Relaxed structures: amorphous SiO2/HfO2 with an oxide layer of 50% Ba and 50% Lu

Each slab has the added oxide between SiO2 below and HfO2 above. Learned potentials melted, quenched and relaxed it. DFT then relaxed only its middle, for up to 12 steps.

A slab (Ba4Hf24Lu4O106Si24), relaxed in r2SCAN:
162
Lattice="10.5 0 0 0 10.5 0 0 0 30" pbc="T T F"
O 3.003 5.303 5.483
O 2.218 7.992 5.516
O 0.328 6.162 5.716
O 0.389 10.054 5.753
O 3.007 0.001 6.046
O 3.948 2.685 6.037
Si 1.937 6.441 6.021
O 8.006 0.011 6.174
O 9.13 8.247 6.242
Si 4.059 4.326 6.329
O 5.602 4.932 6.263
Si 1.809 9.397 6.278
O 8.254 5.712 6.481
Si 9.46 9.825 6.537
Si 9.542 6.713 6.594
Si 3.913 1.186 6.755
O 5.473 0.71 6.911
Si 6.841 5.403 7.26
Si 6.946 0.243 7.417
O 2.064 6.485 7.646
O 3.537 4.511 7.809
O 1.465 8.93 7.841
O 9.767 10.467 8.027
O 6.519 6.773 8.084
O 10.076 6.903 8.12
O 3.166 1.264 8.201
O 7.048 4.171 8.316
O 6.835 9.361 8.287
O 7.665 1.368 8.368
Si 1.074 7.456 8.481
Si 9.141 1.09 9.043
Si 6.793 7.977 9.142
O 10.055 2.446 9.279
Si 3.339 4.87 9.323
O 1.83 4.241 9.49
Si 3.701 1.383 9.716
O 5.182 2.17 9.655
Si 6.081 3.614 9.67
O 3.3 6.372 9.864
O 8.146 7.537 9.892
O 4.774 4.524 10.008
Si 1.012 2.988 10.125
O 1.135 7.627 10.072
O 5.572 8.229 10.211
O 4.004 10.414 10.306
O 8.75 0.377 10.443
O 2.295 1.955 10.426
O 7.049 3.779 10.975
Si 2.335 6.989 10.968
Si 4.514 9.092 11.087
Si 8.511 7.204 11.43
O 0.541 3.655 11.536
O 3.206 8.218 11.588
O 9.921 6.473 11.791
Si 8.989 10.282 11.933
O 1.741 5.993 12.075
O 7.344 6.265 12.052
O 8.658 8.676 12.065
O 0.016 0.034 12.328
Si 7.472 4.63 12.348
Si 0.192 5.081 12.415
O 5.191 9.571 12.465
O 9.053 4.405 12.681
O 8.033 0.485 13.056
Ba 0.709 8.418 13.505
Ba 10.097 2.178 13.612
O 6.654 4.29 13.669
O 0.659 4.838 13.993
Si 4.669 9.714 13.999
O 3.107 10.297 14.02
O 5.655 0.305 14.683
O 4.779 8.35 14.811
O 8.933 8.815 14.783
Hf 7.637 10.237 14.967
O 0.739 0.495 15.252
Ba 5.679 2.833 15.341
Si 2.228 10.441 15.399
Ba 8.038 6.744 15.727
O 8.445 1.332 15.771
O 0.301 6.949 15.798
Lu 1.587 5.268 15.861
O 2.206 8.938 16.007
O 3.021 1.07 16.268
O 3.48 6.003 16.47
O 6.964 9.105 16.677
Lu 4.153 7.933 16.76
O 1.06 3.086 16.929
O 3.619 3.406 16.943
Lu 10.111 1.181 17.046
Si 2.525 2.295 17.214
Hf 0.647 8.039 17.425
O 6.305 4.351 17.584
O 0.784 10.028 17.976
O 1.146 6.037 18.069
O 9.161 8.031 18.184
Lu 4.331 4.901 18.314
O 5.244 7.004 18.431
O 2.503 8.101 18.381
O 8.798 0.379 18.516
O 9.268 2.916 18.455
O 9.122 5.466 18.539
Hf 7.5 9.389 18.54
O 2.267 1.558 18.654
Hf 0.316 4.284 18.916
Hf 7.601 4.194 18.994
O 5.578 9.988 19.064
O 2.348 4.334 19.396
O 4.51 2.901 19.747
Hf 1.89 9.786 19.679
O 7.26 2.56 20.037
Hf 2.11 6.701 19.996
Hf 9.101 6.962 20.003
O 0.583 8.109 20.026
Hf 9.155 1.53 20.139
O 7.343 8.04 20.094
Hf 5.612 1.224 20.157
O 0.431 2.848 20.349
Hf 5.237 7.678 20.272
Hf 2.549 2.527 20.378
O 7.512 5.479 20.543
O 4.021 5.91 20.485
O 3.412 8.441 20.523
O 0.37 0.273 20.622
O 3.619 0.585 20.636
O 0.288 5.613 20.574
O 7.463 0.246 20.683
O 2.106 1.574 22.246
O 5.603 1.575 22.243
O 9.104 1.576 22.243
O 2.106 6.822 22.23
O 5.609 6.825 22.229
O 9.112 6.822 22.227
O 2.109 4.292 22.429
O 5.607 4.295 22.422
O 9.108 4.294 22.427
O 2.107 9.547 22.434
O 5.606 9.549 22.437
O 9.109 9.548 22.431
Hf 0.357 0.163 22.725
Hf 3.856 0.164 22.73
Hf 7.358 0.164 22.727
Hf 0.359 5.409 22.71
Hf 3.858 5.411 22.708
Hf 7.358 5.413 22.708
Hf 2.108 2.827 23.828
Hf 5.607 2.83 23.823
Hf 9.106 2.828 23.825
Hf 2.107 8.07 23.817
Hf 5.608 8.073 23.819
Hf 9.109 8.071 23.815
O 0.353 1.529 24.2
O 3.859 1.532 24.203
O 7.355 1.534 24.199
O 0.358 3.972 24.243
O 3.859 3.976 24.244
O 7.354 3.978 24.242
O 0.357 6.773 24.185
O 3.861 6.779 24.181
O 7.36 6.78 24.181
O 0.357 9.216 24.247
O 7.36 9.22 24.247
O 3.854 9.219 24.252

A slab (Ba4Hf24Lu4O106Si24), relaxed in r2SCAN:
162
Lattice="10.5 0 0 0 10.5 0 0 0 29" pbc="T T F"
O 2.867 2.865 5.237
O 5.545 3.432 5.204
O 0.218 3.483 5.199
O 0.972 0.906 5.335
O 7.656 1.917 5.273
O 0.403 8.743 5.393
O 8.999 10.304 5.392
O 10.279 6.094 5.51
O 8.203 4.44 5.608
Si 1.363 2.436 5.726
Si 7.058 3.302 5.821
O 2.228 7.192 5.922
Si 0.024 10.211 5.914
Si 9.795 4.607 5.96
Si 7.805 0.562 6.137
Si 4.264 2.882 6.083
Si 0.621 7.326 6.133
O 6.435 10.212 6.133
O 4.045 9.175 6.383
O 4.459 1.349 6.612
Si 3.308 7.849 6.931
Si 5.028 10.358 6.916
O 4.31 6.599 7.221
O 1.403 2.57 7.347
O 4.238 3.925 7.341
O 6.815 3.069 7.391
O 10.083 4.404 7.571
O 0.079 10.281 7.551
O 8.265 0.832 7.682
O 0.199 7.421 7.717
O 2.075 5.135 7.752
Si 3.682 5.298 7.974
Si 1.043 3.939 8.147
O 2.537 8.238 8.32
O 5.268 10.115 8.495
Si 9.358 0.05 8.604
Si 6.722 3.549 8.936
O 6.837 5.173 8.964
Si 1.146 7.746 8.998
O 6.106 7.715 8.978
O 8.195 9.409 9.057
Si 6.542 9.269 9.268
O 4.281 5.678 9.446
O 7.908 2.804 9.737
O 0.928 3.645 9.728
Si 5.852 6.252 9.683
O 5.347 3.179 9.753
O 10.072 0.749 9.881
O 0.461 8.906 9.863
O 1.558 6.684 10.192
Si 0.558 10.267 10.732
O 2.11 0.238 10.771
O 6.178 9.664 10.758
O 6.012 6.441 11.243
Si 8.053 2.554 11.347
Si 0.532 3.486 11.303
Ba 3.958 8.602 11.28
Si 5.101 3.079 11.372
O 4.186 1.724 11.506
O 9.475 3.31 11.665
Si 1.498 6.329 11.794
O 8.18 1.093 11.887
Si 2.7 1.254 11.981
O 1.501 2.381 11.989
O 6.625 3.127 11.986
O 0.878 4.884 12.038
O 4.181 4.16 12.134
O 0.049 9.924 12.219
O 2.949 6.379 12.543
O 0.511 7.358 12.557
O 8.46 8.297 12.599
Lu 7.154 9.969 12.586
Si 10.002 8.577 13.005
Lu 6.797 6.752 13.227
O 2.846 0.385 13.288
O 5.465 8.644 13.253
Si 3.816 5.127 13.425
O 5.178 5.609 14.135
O 8.369 5.561 14.087
O 2.804 4.529 14.514
O 10.137 8.81 14.596
O 7.195 10.274 14.734
Ba 0.369 5.739 15.005
Ba 1.506 0.088 15.29
Lu 5.307 8.953 15.327
O 6.822 3.195 15.399
O 6.866 7.489 15.402
Hf 7.556 5.001 15.816
Hf 7.135 1.353 16.047
Lu 8.411 8.823 16.048
O 3.265 8.665 16.053
O 5.202 0.568 16.172
O 9.21 4.186 16.532
O 9.02 0.538 16.584
O 9.318 7.043 16.778
Ba 4.248 4.037 16.905
O 6.454 5.372 17.541
O 6.699 9.34 17.622
O 0.848 9.08 17.694
O 0.869 2.14 17.826
O 6.495 1.936 17.895
Hf 2.754 8.296 17.908
Hf 5.098 0.31 18.199
O 0.499 5.471 18.162
O 3.124 6.394 18.191
Hf 9.984 3.672 18.307
Hf 10.245 0.348 18.356
O 3.523 1.442 18.371
Hf 10.066 7.453 18.566
O 4.105 9.244 18.861
O 9.077 9.314 18.947
O 9.087 1.812 19.068
O 3.154 3.885 19.288
O 8.359 4.154 19.36
Hf 6.865 5.574 19.469
O 8.346 7.022 19.468
Hf 2.125 2.159 19.568
Hf 1.984 5.462 19.59
Hf 7.191 8.835 19.556
Hf 7.291 2.345 19.677
O 6.294 0.326 19.97
O 0.873 0.519 19.996
O 1.006 7.281 19.984
O 5.927 7.319 20.05
O 0.714 3.75 20.055
O 5.952 3.832 20.09
O 2.012 2.078 21.716
O 7.261 2.077 21.715
O 2.014 5.579 21.718
O 7.264 5.579 21.717
O 2.013 9.077 21.716
O 7.264 9.077 21.717
O 4.735 2.076 21.911
O 9.985 2.075 21.91
O 4.734 5.574 21.912
O 9.986 5.574 21.912
O 4.735 9.073 21.912
O 9.985 9.075 21.912
Hf 0.599 0.325 22.199
Hf 5.848 0.325 22.199
Hf 0.6 3.824 22.2
Hf 5.849 3.824 22.2
Hf 0.599 7.326 22.2
Hf 5.85 7.324 22.201
Hf 3.263 2.073 23.3
Hf 8.512 2.073 23.3
Hf 3.263 5.573 23.302
Hf 8.514 5.573 23.302
Hf 3.264 9.072 23.302
Hf 8.513 9.073 23.3
O 1.967 0.327 23.673
O 4.408 0.323 23.722
O 7.216 0.328 23.673
O 9.659 0.323 23.723
O 1.967 3.827 23.674
O 4.409 3.823 23.726
O 7.217 3.827 23.672
O 9.659 3.823 23.724
O 1.966 7.329 23.676
O 4.408 7.321 23.724
O 7.216 7.327 23.675
O 9.658 7.323 23.724

A slab (Ba4Hf24Lu4O106Si24), relaxed in r2SCAN:
162
Lattice="10.5 0 0 0 10.5 0 0 0 29" pbc="T T F"
O 1.528 5.65 5.083
O 10.086 7.745 5.183
O 4.692 8.739 5.224
O 2.846 0.21 5.332
O 2.357 2.89 5.285
O 7.409 8.107 5.271
O 0.362 1.265 5.358
O 3.949 4.829 5.708
O 2.122 8.178 5.703
Si 1.901 1.433 5.846
Si 2.369 4.428 5.838
Si 0.961 7.053 5.765
O 8.904 10.155 5.752
Si 8.849 8.543 5.904
Si 3.306 9.261 5.931
O 8.444 2.309 5.984
O 6.804 4.389 5.997
Si 5.981 8.136 6.034
Si 9.491 1.085 6.204
Si 5.364 5.053 6.478
O 5.612 6.641 6.518
Si 8.04 3.655 6.807
O 9.398 4.539 7.059
O 1.598 4.3 7.294
O 0.579 6.617 7.282
O 6.166 9.104 7.342
O 1.927 1.31 7.479
O 8.875 8.168 7.478
O 3.611 9.394 7.53
O 9.86 1.13 7.791
Si 0.256 5.11 7.797
O 5.057 4.369 7.909
O 7.438 3.297 8.284
Si 4.966 9.235 8.421
Si 0.757 1.27 8.596
Si 8.622 8.096 9.048
O 0.981 10.224 9.217
O 4.901 0.083 9.302
O 3.862 2.781 9.326
Si 4.406 4.33 9.362
O 0.471 5.252 9.401
O 7.688 6.75 9.417
O 1.935 7.583 9.52
O 5.13 7.996 9.498
O 3.207 5.328 9.726
O 1.105 2.263 9.808
O 7.504 9.082 9.784
Si 7.014 3.354 9.92
O 9.96 8.18 9.89
Si 4.615 1.519 9.983
Si 0.961 8.796 9.97
O 5.78 4.461 10.223
Si 1.784 6.049 10.167
Si 6.598 7.736 10.151
O 6.125 1.967 10.374
O 8.268 3.54 10.827
O 3.434 1.16 11.113
Si 1.969 2.017 11.2
O 1.304 9.051 11.528
O 1.403 6.072 11.689
O 6.485 7.569 11.751
O 2.161 3.357 12.01
O 0.932 1.104 12.076
Ba 9.854 4.709 12.252
Si 1.077 10.127 12.68
Ba 5.236 9.873 12.765
O 6.236 5.238 13.038
Si 6.803 6.72 13.14
O 10.243 9.749 13.514
O 2.438 10.053 13.569
O 8.277 6.855 13.78
Lu 2.459 3.585 14.076
O 5.815 7.428 14.294
O 4.585 3.357 14.383
O 7.585 9.813 14.405
Hf 4.992 5.211 14.655
Si 9.17 10.097 14.694
O 4.517 0.471 14.822
O 0.459 3.821 14.802
O 3.05 5.556 14.826
Si 2.931 0.295 15.006
O 9.397 1.083 15.249
O 2.075 1.683 15.202
Ba 1.357 7.451 15.502
Lu 7.538 7.94 15.588
Ba 6.349 2.05 15.846
O 9.471 8.969 15.859
Hf 0.134 2.425 16.13
O 2.513 9.677 16.061
O 6.16 4.9 16.2
O 8.993 3.338 16.914
O 7.434 8.471 17.715
O 0.631 0.903 17.785
O 0.985 3.431 17.828
O 0.858 8.594 17.914
O 7.668 0.643 17.982
O 4.558 0.786 17.99
O 4.233 3.522 17.982
O 0.821 5.927 17.958
O 4.165 6.027 18.038
O 4.456 8.7 18.025
Lu 9.571 9.821 18.007
O 7.884 5.76 18.065
Hf 5.882 4.862 18.17
Lu 2.602 9.886 18.177
Hf 9.647 4.675 18.269
Hf 2.573 4.673 18.445
Hf 6.035 9.846 18.513
O 6.414 3.151 19.123
Hf 0.838 1.997 19.506
Hf 4.331 2.067 19.478
Hf 7.805 7.243 19.536
Hf 0.786 7.364 19.515
Hf 7.92 1.871 19.581
O 9.53 3.187 19.612
Hf 4.27 7.391 19.579
O 9.447 8.395 19.607
O 2.544 3.233 19.828
O 2.551 8.416 19.817
O 2.572 0.766 19.909
O 6.02 5.926 19.949
O 9.624 0.661 19.978
O 2.524 5.914 20.021
O 9.591 5.907 20.008
O 6.121 8.474 19.968
O 6.079 0.739 20.072
O 0.817 1.833 21.666
O 4.318 1.831 21.668
O 7.821 1.834 21.668
O 0.82 7.081 21.666
O 4.319 7.081 21.663
O 7.819 7.084 21.666
O 0.823 4.555 21.862
O 4.321 4.555 21.863
O 7.821 4.556 21.861
O 0.825 9.806 21.864
O 4.321 9.805 21.864
O 7.821 9.807 21.862
Hf 6.071 5.67 22.149
Hf 9.572 5.67 22.148
Hf 2.574 0.42 22.153
Hf 6.071 0.42 22.153
Hf 9.573 0.42 22.151
Hf 2.572 5.67 22.15
Hf 7.82 8.334 23.25
Hf 0.822 3.083 23.251
Hf 4.322 3.085 23.253
Hf 7.822 3.085 23.251
Hf 0.822 8.333 23.25
Hf 4.321 8.332 23.25
O 2.569 1.792 23.623
O 6.071 1.791 23.623
O 9.572 1.788 23.623
O 2.573 7.041 23.62
O 6.07 7.04 23.62
O 9.57 7.038 23.62
O 2.572 4.233 23.68
O 6.072 4.232 23.677
O 9.572 4.229 23.674
O 2.572 9.482 23.682
O 6.071 9.481 23.678
O 9.572 9.478 23.674

A slab (Ba4Hf24Lu4O106Si24), relaxed in r2SCAN:
162
Lattice="10.5 0 0 0 10.5 0 0 0 30" pbc="T T F"
O 2.196 9.582 5.496
O 3.457 1.497 5.636
O 4.907 9.695 5.655
O 2.229 6.995 5.781
O 3.56 4.339 5.879
O 10.252 8.343 6.012
Si 3.481 10.419 6.067
Si 1.383 8.343 6.215
O 7.583 8.795 6.266
Si 2.72 5.62 6.545
Si 3.714 2.834 6.565
Si 6.082 9.27 6.731
O 10.402 2.577 6.776
O 9.355 0.16 6.852
O 1.267 4.969 6.866
Si 9.071 9.065 6.923
O 5.261 2.635 7.086
O 6.335 0.138 7.547
Si 0.986 3.529 7.54
Si 9.438 1.567 7.632
O 5.471 8.047 7.595
O 2.467 2.821 7.662
O 3.37 10.364 7.707
O 7.912 2.169 7.785
O 3.667 6.087 7.792
O 1.453 8.596 7.821
Si 6.341 1.71 7.902
O 9.073 8.654 8.511
Si 4.519 7.212 8.604
Si 2.511 9.425 8.725
O 0.241 3.894 8.913
O 10.253 1.353 9.026
O 9.43 6.233 9.252
O 3.45 8.221 9.315
O 5.851 1.895 9.471
O 5.19 6.376 9.81
Si 9.005 7.677 9.816
O 1.825 10.363 9.802
Si 10.021 4.926 9.994
Si 0.589 0.798 10.252
Ba 3.533 3.273 10.641
O 8.665 4.226 10.598
O 7.659 7.671 10.617
Si 6.313 1.253 10.943
O 10.218 8.053 10.877
O 7.045 10.384 10.863
O 0.588 5.212 11.147
O 9.997 0.1 11.153
O 1.318 1.895 11.203
Si 4.948 6.494 11.451
O 7.145 2.427 11.716
O 3.573 5.643 11.725
O 4.856 1.14 11.76
Si 8.362 3.453 11.972
O 5.048 7.951 12.043
Si 10.286 9.236 11.957
O 6.099 5.571 12.186
Lu 7 8.8 12.263
O 9.745 2.823 12.438
O 1.323 9.255 12.465
Si 0.75 2.35 12.725
Lu 1.789 5.588 12.786
O 1.897 3.449 13.052
O 9.209 9.303 13.142
O 7.956 4.296 13.33
Si 4.825 0.621 13.368
Si 6.863 5.509 13.605
O 6.008 10.097 13.69
O 3.412 10.283 13.706
Si 2.163 9.27 13.831
O 0.546 1.244 13.861
O 7.694 6.94 13.87
O 2.348 7.637 14.137
O 4.956 1.949 14.254
O 10.301 7.037 14.713
Hf 9.62 0.091 14.905
O 6.05 5.006 14.883
O 1.772 5.366 15.011
Si 8.739 7.376 15.123
O 1.25 9.64 15.131
O 8.092 1.232 15.209
Si 1.352 6.875 15.303
Lu 6.923 3.041 15.397
O 8.536 8.909 15.539
Ba 3.097 3.094 15.647
Ba 6.196 10.269 16.339
O 8.289 6.424 16.352
O 5.537 2.34 16.808
O 8.562 3.467 16.839
O 1.56 7.503 16.75
O 10.183 0.343 16.852
Hf 1.448 9.727 17.171
O 2.305 1.048 17.268
Hf 8.649 5.219 17.835
Ba 5.547 6.984 17.986
Lu 9.104 1.734 18.083
O 6.997 8.97 18.342
O 3.053 8.937 18.362
O 6.758 4.156 18.539
O 3.611 3.471 18.635
O 0.004 5.593 18.6
O 3.274 6.098 18.587
O 0.334 8.758 18.564
Hf 5.526 2.473 18.795
O 0.368 2.797 18.784
O 6.976 1.114 18.904
Hf 1.627 7.078 18.948
Hf 2.262 1.969 19.064
O 7.844 6.286 19.296
O 4.155 0.992 19.467
O 9.187 0.49 19.831
Hf 7.286 9.808 20.007
O 1.686 0.394 20.126
Hf 0.256 4.294 20.221
Hf 3.577 4.855 20.225
Hf 3.534 9.718 20.183
Hf 0.011 9.666 20.319
Hf 6.92 4.947 20.409
O 5.221 5.989 20.394
O 1.704 5.75 20.515
O 8.83 3.802 20.585
O 5.377 9 20.611
O 5.383 3.397 20.713
O 1.885 8.387 20.695
O 1.985 3.244 20.759
O 8.824 8.602 20.773
O 0.109 4.534 22.398
O 3.608 4.533 22.399
O 7.111 4.535 22.398
O 0.109 9.782 22.38
O 3.606 9.781 22.38
O 7.108 9.782 22.382
O 0.111 2.011 22.589
O 3.614 2.008 22.588
O 7.112 2.011 22.59
O 0.109 7.256 22.581
O 3.611 7.256 22.583
O 7.11 7.256 22.582
Hf 1.862 3.125 22.885
Hf 5.362 3.125 22.885
Hf 8.861 3.127 22.884
Hf 1.86 8.373 22.865
Hf 5.361 8.373 22.864
Hf 8.861 8.372 22.865
Hf 0.111 0.536 23.968
Hf 3.611 0.535 23.968
Hf 7.112 0.536 23.969
Hf 0.11 5.792 23.978
Hf 3.61 5.793 23.979
Hf 7.11 5.793 23.979
O 1.862 9.748 24.333
O 5.359 9.747 24.332
O 8.863 9.745 24.333
O 1.862 1.686 24.404
O 5.363 1.685 24.407
O 8.861 1.685 24.407
O 1.858 4.501 24.353
O 5.36 4.501 24.353
O 8.859 4.501 24.354
O 1.859 6.942 24.398
O 5.36 6.943 24.4
O 8.86 6.942 24.4

A slab (Ba4Hf24Lu4O106Si24), relaxed in r2SCAN:
162
Lattice="10.5 0 0 0 10.5 0 0 0 29" pbc="T T F"
O 2.8 1.732 5.031
O 3.78 4.45 5.124
O 2.109 9.531 5.264
O 5.702 6.305 5.379
O 2.849 6.98 5.456
Si 3.501 2.99 5.814
Si 4.111 5.93 5.775
O 8.087 7.658 5.85
Si 2.239 0.499 5.962
Si 1.842 8.138 6.105
O 0.204 7.961 6.162
O 4.866 2.257 6.304
O 8.111 5.045 6.252
Si 7.133 6.383 6.252
O 0.777 1.049 6.389
O 9.102 10.183 6.367
Si 9.228 8.556 6.619
O 8.94 2.442 6.677
Si 9.775 1.052 6.976
O 2.535 3.349 7.078
O 3.264 0.193 7.243
Si 8.142 3.76 7.277
O 4.159 5.885 7.399
O 6.579 3.515 7.555
O 2.259 8.384 7.674
Si 5.511 2.351 7.778
O 6.653 6.576 7.794
O 4.837 8.443 7.808
Si 3.508 9.333 8.137
Si 5.133 6.892 8.242
O 8.918 8.432 8.21
O 6.283 1.079 8.424
O 9.939 0.973 8.596
Si 2.794 3.078 8.647
O 4.367 2.756 8.847
O 8.663 4.085 8.788
Si 9.35 9.856 9.183
O 2.087 1.853 9.448
O 2.278 4.428 9.439
O 3.557 9.66 9.699
O 5.012 6.628 9.812
Si 6.778 0.893 9.946
O 8.018 10.371 9.951
Si 7.936 3.828 10.214
O 10.453 9.25 10.185
O 7.087 2.431 10.395
O 6.965 5.033 10.625
O 5.64 0.336 10.943
Si 6.075 6.414 11.04
Si 2.241 1.885 11.071
Si 2.256 4.677 11.067
O 7.012 7.758 11.05
Si 4.178 10.109 11.126
O 8.985 3.544 11.423
O 0.7 1.857 11.643
O 2.957 3.266 11.579
O 2.863 6.001 11.589
O 3.193 0.774 11.684
Si 0.072 8.716 11.742
O 0.76 4.498 11.777
Si 10.395 3.2 12.1
O 0.467 7.194 12.125
O 4.243 9.001 12.245
O 5.443 6.062 12.447
O 9.086 9.019 12.362
Si 7.734 8.053 12.508
O 1.289 9.46 12.487
Lu 2.685 7.688 12.772
O 8.179 6.559 12.965
Ba 6.373 3.986 13.199
O 6.82 8.715 13.62
O 10.101 2.861 13.657
Lu 9.999 6.265 13.85
Ba 0.395 0.394 14.374
Ba 5.519 0.043 14.476
O 8.589 4.667 14.711
O 2.628 7.245 14.916
Si 9.839 3.742 15.07
O 0.66 4.721 15.117
O 2.902 10.396 15.24
O 4.758 4.926 15.305
O 4.041 2.304 15.353
Ba 6.663 6.822 15.417
O 9.38 7.476 15.369
O 8.474 10.27 15.73
O 6.698 2.336 15.862
Lu 2.594 5.316 16.047
Si 3.023 1.303 16.13
O 9.59 2.61 16.191
O 1.577 1.943 16.426
O 4.908 8.728 16.399
Hf 2.832 8.595 16.46
O 0.9 9.103 16.454
Hf 5.252 3.605 16.616
Hf 9.502 8.828 16.709
Hf 8.075 1.349 16.901
O 3.723 0.788 17.517
O 3.512 4.041 17.574
O 2.752 6.774 17.608
O 6.358 4.936 17.673
O 9.888 0.236 17.997
O 6.668 0.255 17.984
O 7.007 7.698 17.977
Lu 0.326 2.509 18.1
O 0.172 4.657 18.082
Hf 5.536 9.027 18.299
O 9.62 7.86 18.502
O 3.304 9.056 18.579
O 8.122 2.335 18.704
Hf 6.606 6.104 19.226
O 2.095 2.296 19.331
Hf 3.283 0.587 19.433
Hf 10.396 6.071 19.369
O 4.879 2.291 19.524
Hf 3.438 3.769 19.559
Hf 3.02 7.209 19.628
O 5.087 7.519 19.591
Hf 10.229 9.508 19.607
Hf 6.784 1.324 19.723
O 1.132 7.752 19.837
O 1.891 5.3 20.02
O 8.493 5.635 19.98
O 5.146 10.34 20.039
O 4.907 5.115 20.069
O 1.464 10.407 20.079
O 8.428 10.404 20.152
O 3.271 3.697 21.702
O 6.771 3.696 21.704
O 10.271 3.698 21.705
O 3.272 8.946 21.703
O 6.771 8.947 21.703
O 10.27 8.948 21.702
O 3.272 0.973 21.898
O 6.772 0.974 21.9
O 10.271 0.975 21.899
O 3.272 6.224 21.9
O 6.773 6.223 21.899
O 10.273 6.226 21.896
Hf 1.521 5.112 22.187
Hf 5.021 5.112 22.187
Hf 8.522 5.111 22.187
Hf 1.52 10.362 22.184
Hf 5.022 10.361 22.187
Hf 8.52 10.362 22.187
Hf 3.272 2.447 23.286
Hf 6.771 2.449 23.288
Hf 10.272 2.447 23.288
Hf 3.272 7.697 23.287
Hf 6.773 7.696 23.287
Hf 10.272 7.696 23.285
O 1.521 1.301 23.71
O 5.021 1.301 23.711
O 8.522 1.303 23.712
O 1.525 3.742 23.66
O 5.018 3.742 23.66
O 8.518 3.743 23.662
O 1.52 6.551 23.712
O 5.022 6.551 23.712
O 8.524 6.551 23.712
O 1.52 8.992 23.658
O 5.021 8.991 23.66
O 8.52 8.992 23.66

A slab (Ba4Hf24Lu4O106Si24), relaxed in r2SCAN:
162
Lattice="10.5 0 0 0 10.5 0 0 0 30" pbc="T T F"
O 2.996 5.014 5.34
O 5.366 3.873 5.741
O 5.246 6.572 5.681
Si 4.455 5.193 6.043
O 0.257 4.085 6.304
O 7.318 8.254 6.275
Si 1.819 4.564 6.407
O 7.016 1.911 6.479
O 10.146 8.079 6.629
Si 5.887 7.631 6.765
O 3.101 0.407 6.861
O 2.465 3.141 6.929
Si 5.922 2.995 7.001
O 4.772 8.794 7.018
O 1.563 6.036 7.071
Si 8.675 8.676 7.113
O 8.685 10.321 7.162
O 2.119 8.527 7.447
Si 8.118 1.306 7.514
Si 0.922 7.451 7.51
Si 3.167 1.871 7.609
O 9.255 2.443 7.624
Si 3.418 9.474 7.594
O 4.248 5.209 7.701
O 4.739 2.2 7.757
Si 10.026 3.853 7.758
O 6.521 4.073 8.092
O 6.17 6.789 8.139
O 9.201 5.213 8.158
O 8.483 7.932 8.539
Si 5.619 5.339 8.611
O 7.323 1.287 8.928
O 0.644 3.569 8.912
O 0.328 7.123 9.003
O 2.486 1.594 9.064
Si 9.276 6.598 9.057
O 3.622 9.763 9.197
Si 2.689 0.329 10.046
O 5.301 5.296 10.179
O 9.311 0.264 10.252
Si 7.767 0.651 10.359
O 1.306 10.083 10.37
Si 0.366 3.437 10.536
O 8.651 6.356 10.492
O 9.297 3.839 10.807
O 6.802 9.897 10.764
Ba 3.085 7.077 11.04
O 0.603 1.964 11.127
Si 0.118 0.367 11.258
O 1.236 4.621 11.263
O 3.415 0.714 11.433
O 7.547 1.761 11.53
Si 8.691 5.143 11.57
O 5.294 3.159 11.845
Si 5.578 4.789 11.753
O 7.176 4.916 12.044
O 4.7 9.033 12.239
Si 6.321 9.483 12.267
Si 6.337 2.119 12.509
O 4.593 5.612 12.658
O 9.718 5.608 12.713
O 10.437 10.242 12.661
O 5.627 0.625 12.789
Si 0.85 5.311 12.764
Si 4.008 10.492 12.754
O 1.59 6.713 12.88
O 7.265 8.795 13.258
O 6.739 2.684 13.938
O 1.186 4.206 13.852
O 3.298 10.44 14.12
Ba 9.909 8.354 14.329
O 8.695 4.299 14.928
O 9.157 1.823 14.966
Si 7.938 2.893 15.016
Ba 3.682 4.181 15.042
Ba 3.865 8.125 15.409
Hf 0.271 3.296 15.496
O 1.94 2.382 15.725
O 1.455 7.756 16.145
O 8.453 7.021 16.432
O 7.315 2.81 16.524
O 0.384 5.065 16.478
O 8.809 9.58 16.474
O 4.559 2.54 16.608
Lu 3.106 1.021 16.949
O 4.431 9.896 16.94
Lu 8.418 5.027 16.976
Lu 8.62 1.06 17.089
O 3.485 6.047 17.185
O 10.116 2.646 17.319
Si 8.219 8.333 17.323
Hf 1.53 6.393 17.507
O 6.386 4.885 17.834
O 6.69 8.421 17.85
Hf 5.717 2.779 18.176
O 6.824 0.87 18.289
O 1.695 0.393 18.57
O 9.131 8.28 18.721
Hf 5.366 9.815 18.744
Hf 4.998 6.065 18.788
O 4.27 1.196 18.887
O 9.106 4.596 18.886
O 4.288 8.014 18.967
O 9.475 0.855 19.057
O 4.33 4.179 19.084
O 1.389 4.745 19.118
O 1.383 7.811 19.086
Hf 10.461 3.172 19.233
Hf 0.252 9.636 19.383
O 6.779 2.704 20.029
O 6.552 6.484 20.092
O 6.819 9.736 20.333
Hf 2.82 0.957 20.393
Hf 7.886 1.017 20.363
O 1.536 2.545 20.367
Hf 2.843 4.2 20.45
Hf 2.884 8.126 20.437
Lu 7.745 4.631 20.468
Hf 7.977 7.943 20.47
O 3.665 6.173 20.712
O 1.562 9.738 20.847
O 4.099 9.777 20.787
O 9.264 2.744 20.878
O 9.344 9.627 20.934
O 3.948 2.611 21.042
O 9.111 6.356 20.986
O 2.806 0.984 22.57
O 8.057 0.985 22.559
O 2.807 4.463 22.568
O 8.058 4.462 22.56
O 2.819 7.973 22.565
O 8.07 7.973 22.555
O 0.087 0.975 22.765
O 5.335 0.975 22.765
O 0.087 4.468 22.766
O 5.336 4.468 22.764
O 0.098 7.971 22.756
O 5.346 7.972 22.753
Hf 9.47 2.721 23.049
Hf 4.231 6.221 23.047
Hf 9.483 6.219 23.042
Hf 4.23 9.722 23.049
Hf 9.483 9.722 23.041
Hf 4.219 2.722 23.056
Hf 6.814 0.974 24.148
Hf 6.814 4.468 24.148
Hf 1.568 7.97 24.149
Hf 6.82 7.971 24.14
Hf 1.561 0.973 24.156
Hf 1.562 4.468 24.155
O 2.857 2.724 24.537
O 8.107 2.723 24.528
O 2.865 6.22 24.519
O 8.115 6.22 24.511
O 2.864 9.724 24.521
O 8.116 9.725 24.509
O 0.413 2.721 24.579
O 5.665 2.723 24.577
O 0.424 6.224 24.573
O 5.675 6.226 24.569
O 0.423 9.718 24.572
O 5.676 9.719 24.57
